Relaxed structures: Im-3m Na(110) on Cmcm NiB(010)

7 cells of Na(110) on 10 of NiB(010), with [1-10] along [001]; the film is strained by +0.0% and −0.7% in the plane and +0.6% along its normal. The learned potential PET-MAD placed the film on the substrate, for up to three pairs of terminations. DFT then relaxed up to 6 Å on each side of the interface, with the rest of the substrate held and the rest of the film rigid, and the same atoms of each slab alone.

The interface (B60Na28Ni60), relaxed in r2SCAN+rVV10:
148
Lattice="0 5.918 0 -14.5397 -2.959 0 0 0 33.6" pbc="T T F"
Ni -14.538 -2.218 6.582
Ni -11.63 -2.218 6.582
Ni -14.538 0.741 6.582
Ni -11.63 0.741 6.582
Ni -8.722 0.741 6.582
Ni -5.814 0.741 6.582
Ni -2.906 0.741 6.582
Ni -8.722 3.7 6.582
Ni -5.814 3.7 6.582
Ni -2.906 3.7 6.582
B -13.085 -0.739 6.993
B -10.177 -0.739 6.993
B -7.269 -0.739 6.993
B -4.362 -0.739 6.993
B -13.085 2.22 6.993
B -10.177 2.22 6.993
B -7.269 2.22 6.993
B -4.362 2.22 6.993
B -1.453 2.22 6.993
B -1.453 5.179 6.993
B -13.085 -2.218 8.021
B -13.085 0.741 8.021
B -10.177 0.741 8.021
B -7.269 0.741 8.021
B -4.361 0.741 8.021
B -1.453 0.741 8.021
B -10.177 3.7 8.021
B -7.269 3.7 8.021
B -4.361 3.7 8.021
B -1.453 3.7 8.021
Ni -11.633 -0.739 8.63
Ni -8.725 -0.739 8.63
Ni -5.817 -0.739 8.63
Ni -11.633 2.22 8.63
Ni -8.725 2.22 8.63
Ni -5.817 2.22 8.63
Ni -2.91 2.22 8.63
Ni -0.002 2.22 8.63
Ni -2.91 5.179 8.63
Ni -0.002 5.179 8.63
Ni -13.088 -2.219 10.117
Ni -13.088 0.74 10.117
Ni -10.18 0.74 10.117
Ni -7.272 0.74 10.117
Ni -4.364 0.74 10.117
Ni -1.456 0.74 10.117
Ni -10.18 3.699 10.117
Ni -7.272 3.699 10.117
Ni -4.364 3.699 10.117
Ni -1.456 3.699 10.117
B -11.632 -0.74 10.679
B -8.724 -0.74 10.679
B -5.816 -0.74 10.679
B -11.632 2.219 10.679
B -8.724 2.219 10.679
B -5.816 2.219 10.679
B -2.908 2.219 10.679
B 0 2.219 10.679
B -2.908 5.178 10.679
B 0 5.178 10.679
B -11.633 -2.219 11.681
B -11.633 0.74 11.68
B -8.725 0.74 11.681
B -5.816 0.74 11.68
B -2.909 0.74 11.68
B -0.001 0.74 11.681
B -8.725 3.699 11.679
B -5.816 3.699 11.681
B -2.909 3.699 11.681
B -0.001 3.699 11.679
Ni -13.086 -0.74 12.261
Ni -10.178 -0.739 12.261
Ni -7.27 -0.739 12.261
Ni -4.362 -0.74 12.262
Ni -13.086 2.22 12.261
Ni -10.178 2.219 12.261
Ni -7.27 2.219 12.261
Ni -4.362 2.22 12.261
Ni -1.454 2.219 12.261
Ni -1.454 5.179 12.261
Ni -11.638 -2.219 13.741
Ni -11.627 0.74 13.741
Ni -5.821 0.74 13.737
Ni -2.904 0.74 13.738
Ni -8.723 3.699 13.732
Ni -5.812 3.699 13.748
Ni -2.913 3.699 13.747
Ni -0.002 3.699 13.733
Ni -8.726 0.74 13.75
Ni 0.001 0.74 13.75
B -4.363 -0.751 14.356
B -13.087 -0.75 14.353
B -10.177 -0.729 14.352
B -7.271 -0.735 14.351
B -13.088 2.23 14.353
B -10.176 2.209 14.352
B -7.271 2.216 14.351
B -4.363 2.232 14.356
B -1.454 2.215 14.351
B -1.454 5.183 14.351
B -13.104 -2.219 15.401
B -13.073 0.74 15.353
B -10.158 0.74 15.401
B -7.299 0.74 15.389
B -4.362 0.74 15.35
B -1.427 0.74 15.389
B -10.193 3.699 15.353
B -7.246 3.699 15.368
B -4.364 3.699 15.405
B -1.477 3.699 15.368
Ni -8.722 -0.797 15.81
Ni -11.632 -0.738 15.801
Ni -5.822 -0.703 15.808
Ni -11.632 2.218 15.802
Ni -5.822 2.183 15.808
Ni -2.904 2.187 15.807
Ni -8.722 2.277 15.81
Ni -0.002 2.275 15.81
Ni -0.002 5.124 15.81
Ni -2.904 5.212 15.807
Na -12.776 0.742 18.104
Na -8.38 0.742 18.148
Na -4.356 0.742 18.104
Na -10.484 3.702 18.103
Na -6.584 3.701 18.124
Na -2.126 3.7 18.124
Na -0.339 0.741 18.151
Na -12.672 -2.137 21.131
Na -10.588 0.822 21.131
Na -4.359 3.782 21.109
Na -6.425 0.825 21.197
Na -2.293 0.824 21.198
Na -8.515 3.783 21.206
Na -0.206 3.782 21.208
Na -10.591 -2.089 24.261
Na -12.668 0.87 24.261
Na -8.514 0.87 24.261
Na -4.36 0.87 24.261
Na -0.206 0.87 24.261
Na -6.437 3.829 24.261
Na -2.283 3.829 24.261
Na -12.668 -2.085 27.234
Na -10.591 0.874 27.234
Na -6.437 0.874 27.234
Na -2.282 0.874 27.234
Na -8.514 3.833 27.234
Na -4.359 3.833 27.234
Na -0.205 3.833 27.234

The strained slab of Im-3m Na(110) alone (Na28), relaxed in r2SCAN+rVV10:
28
Lattice="0 5.918 0 -14.5397 -2.959 0 0 0 22.4" pbc="T T F"
Na -10.598 -2.061 6.784
Na -12.671 0.894 6.78
Na -8.516 0.897 6.774
Na -4.362 0.895 6.765
Na -0.212 0.892 6.791
Na -6.434 3.855 6.769
Na -2.28 3.852 6.789
Na -12.669 -2.07 9.709
Na -10.596 0.895 9.703
Na -6.446 0.889 9.699
Na -2.292 0.889 9.717
Na -4.371 3.84 9.706
Na -0.213 3.848 9.698
Na -8.515 3.855 9.697
Na -10.593 -2.074 12.662
Na -12.67 0.885 12.662
Na -8.516 0.885 12.662
Na -4.362 0.885 12.662
Na -0.207 0.885 12.662
Na -6.439 3.844 12.662
Na -2.284 3.844 12.662
Na -12.67 -2.07 15.635
Na -10.593 0.889 15.635
Na -6.438 0.889 15.635
Na -2.284 0.889 15.635
Na -8.515 3.848 15.635
Na -4.361 3.848 15.635
Na -0.207 3.848 15.635
